Relaxed structures: Mn4SnSb3

One point defect at a time was put into Mn4SnSb3: Sb-on-Mn antisite (next to 2 Mn, 3 Sb and 3 Sn); Mn vacancy (next to 2 Mn and 6 Sb); Sb vacancy (site 1 of 2). The perfect cell has 32 atoms. Its lattice was held, and the atoms relaxed.

Mn4SnSb3 (P-6m2), spin-polarized, relaxed in PBEsol:
{"group": "P-6m2", "cell": {"a": 3.995, "c": 10.832}, "sites": [["Mn", "2g", 0, 0, 0.1263], ["Mn", "2g", 0, 0, 0.3746], ["Sb", "1f", "2/3", "1/3", 0.5], ["Sb", "2h", "1/3", "2/3", 0.2472], ["Sn", "1e", "2/3", "1/3", 0]]}

Mn4SnSb3 (P-6m2), spin-polarized, relaxed in r2SCAN (doubtful):
{"group": "P-6m2", "cell": {"a": 4.124, "c": 11.611}, "sites": [["Mn", "2g", 0, 0, 0.1241], ["Mn", "2g", 0, 0, 0.3747], ["Sb", "1d", "1/3", "2/3", 0.5], ["Sb", "2i", "2/3", "1/3", 0.2465], ["Sn", "1c", "1/3", "2/3", 0]]}

A neutral Sb-on-Mn antisite (next to 2 Mn, 3 Sb and 3 Sn) in Mn4SnSb3 (P-6m2), 32-atom cell, spin-polarized, relaxed in PBEsol:
{"group": "P3m1", "cell": {"a": 7.99, "c": 10.832}, "sites": [["Mn", "1a", 0, 0, 0.3731], ["Mn", "1a", 0, 0, 0.6246], ["Mn", "1a", 0, 0, 0.8714], ["Mn", "3d", 0.0141, 0.5071, 0.3798], ["Mn", "3d", 0.5003, 0.0005, 0.6252], ["Mn", "3d", 0.5013, 0.0026, 0.1278], ["Mn", "3d", 0.5069, 0.0138, 0.8691], ["Sb", "1a", 0, 0, 0.1166], ["Sb", "1b", "1/3", "2/3", 0.2449], ["Sb", "1b", "1/3", "2/3", 0.7517], ["Sb", "1c", "2/3", "1/3", 0.4994], ["Sb", "3d", 0.1657, 0.3315, 0.5037], ["Sb", "3d", 0.3313, 0.1656, 0.7492], ["Sb", "3d", 0.3594, 0.1797, 0.2605], ["Sn", "1c", "2/3", "1/3", 0.0026], ["Sn", "3d", 0.1828, 0.3656, 0.9899]]}

A neutral Sb-on-Mn antisite (next to 2 Mn, 3 Sb and 3 Sn) in Mn4SnSb3 (P-6m2), 32-atom cell, spin-polarized, relaxed in r2SCAN (doubtful):
{"group": "P3m1", "cell": {"a": 8.247, "c": 11.611}, "sites": [["Mn", "1a", 0, 0, 0.3665], ["Mn", "1a", 0, 0, 0.6228], ["Mn", "1a", 0, 0, 0.8712], ["Mn", "3d", 0.0011, 0.5006, 0.6258], ["Mn", "3d", 0.0062, 0.5031, 0.3798], ["Mn", "3d", 0.5009, 0.0017, 0.1266], ["Mn", "3d", 0.5054, 0.0108, 0.8729], ["Sb", "1a", 0, 0, 0.1112], ["Sb", "1b", "1/3", "2/3", 0.247], ["Sb", "1b", "1/3", "2/3", 0.7545], ["Sb", "1c", "2/3", "1/3", 0.5009], ["Sb", "3d", 0.1659, 0.3317, 0.5015], ["Sb", "3d", 0.3327, 0.1663, 0.7505], ["Sb", "3d", 0.3555, 0.1777, 0.258], ["Sn", "1c", "2/3", "1/3", 0.0027], ["Sn", "3d", 0.1798, 0.3595, 0.9927]]}

A neutral Mn vacancy (next to 2 Mn and 6 Sb) in Mn4SnSb3 (P-6m2), 32-atom cell, spin-polarized, relaxed in PBEsol:
{"group": "P3m1", "cell": {"a": 7.99, "c": 10.832}, "sites": [["Mn", "1a", 0, 0, 0.127], ["Mn", "1a", 0, 0, 0.6247], ["Mn", "1a", 0, 0, 0.873], ["Mn", "3d", 0.0056, 0.5028, 0.6242], ["Mn", "3d", 0.5001, 0.0001, 0.3755], ["Mn", "3d", 0.5004, 0.0008, 0.8737], ["Mn", "3d", 0.5017, 0.0034, 0.1271], ["Sb", "1b", "1/3", "2/3", 0.2468], ["Sb", "1b", "1/3", "2/3", 0.752], ["Sb", "1c", "2/3", "1/3", 0.502], ["Sb", "3d", 0.1631, 0.3262, 0.4956], ["Sb", "3d", 0.3291, 0.1645, 0.2517], ["Sb", "3d", 0.3335, 0.1667, 0.7518], ["Sn", "1c", "2/3", "1/3", 0.0015], ["Sn", "3d", 0.1669, 0.3337, 0.9998]]}

A neutral Mn vacancy (next to 2 Mn and 6 Sb) in Mn4SnSb3 (P-6m2), 32-atom cell, spin-polarized, relaxed in r2SCAN (doubtful):
{"group": "P3m1", "cell": {"a": 8.247, "c": 11.611}, "sites": [["Mn", "1a", 0, 0, 0.1325], ["Mn", "1a", 0, 0, 0.6173], ["Mn", "1a", 0, 0, 0.8763], ["Mn", "3d", 0.0001, 0.5, 0.3745], ["Mn", "3d", 0.0054, 0.5027, 0.6249], ["Mn", "3d", 0.5002, 0.0003, 0.8761], ["Mn", "3d", 0.5019, 0.0039, 0.1245], ["Sb", "1b", "1/3", "2/3", 0.2442], ["Sb", "1b", "1/3", "2/3", 0.7535], ["Sb", "1c", "2/3", "1/3", 0.5018], ["Sb", "3d", 0.166, 0.332, 0.4979], ["Sb", "3d", 0.3326, 0.1663, 0.7523], ["Sb", "3d", 0.334, 0.167, 0.2477], ["Sn", "1c", "2/3", "1/3", 0.0009], ["Sn", "3d", 0.1663, 0.3325, 0.0016]]}

A neutral Sb vacancy (site 1 of 2) in Mn4SnSb3 (P-6m2), 32-atom cell, spin-polarized, relaxed in PBEsol:
{"group": "P-6m2", "cell": {"a": 7.99, "c": 10.832}, "sites": [["Mn", "2h", "1/3", "2/3", 0.1289], ["Mn", "2h", "1/3", "2/3", 0.3754], ["Mn", "6n", 0.3324, 0.1662, 0.1254], ["Mn", "6n", 0.3358, 0.1679, 0.3743], ["Sb", "2i", "2/3", "1/3", 0.2435], ["Sb", "3k", 0.5001, 0.0002, 0.5], ["Sb", "6n", 0.1651, 0.3301, 0.2501], ["Sn", "1a", 0, 0, 0], ["Sn", "3j", 0.0013, 0.5007, 0]]}

A neutral Sb vacancy (site 1 of 2) in Mn4SnSb3 (P-6m2), 32-atom cell, spin-polarized, relaxed in r2SCAN (doubtful):
{"group": "P-6m2", "cell": {"a": 8.247, "c": 11.611}, "sites": [["Mn", "2h", "1/3", "2/3", 0.1269], ["Mn", "2h", "1/3", "2/3", 0.3749], ["Mn", "6n", 0.3292, 0.1646, 0.1224], ["Mn", "6n", 0.3479, 0.174, 0.3713], ["Sb", "2i", "2/3", "1/3", 0.2339], ["Sb", "3k", 0.0013, 0.5007, 0.5], ["Sb", "6n", 0.1645, 0.3289, 0.2512], ["Sn", "1a", 0, 0, 0], ["Sn", "3j", 0.0005, 0.5003, 0]]}
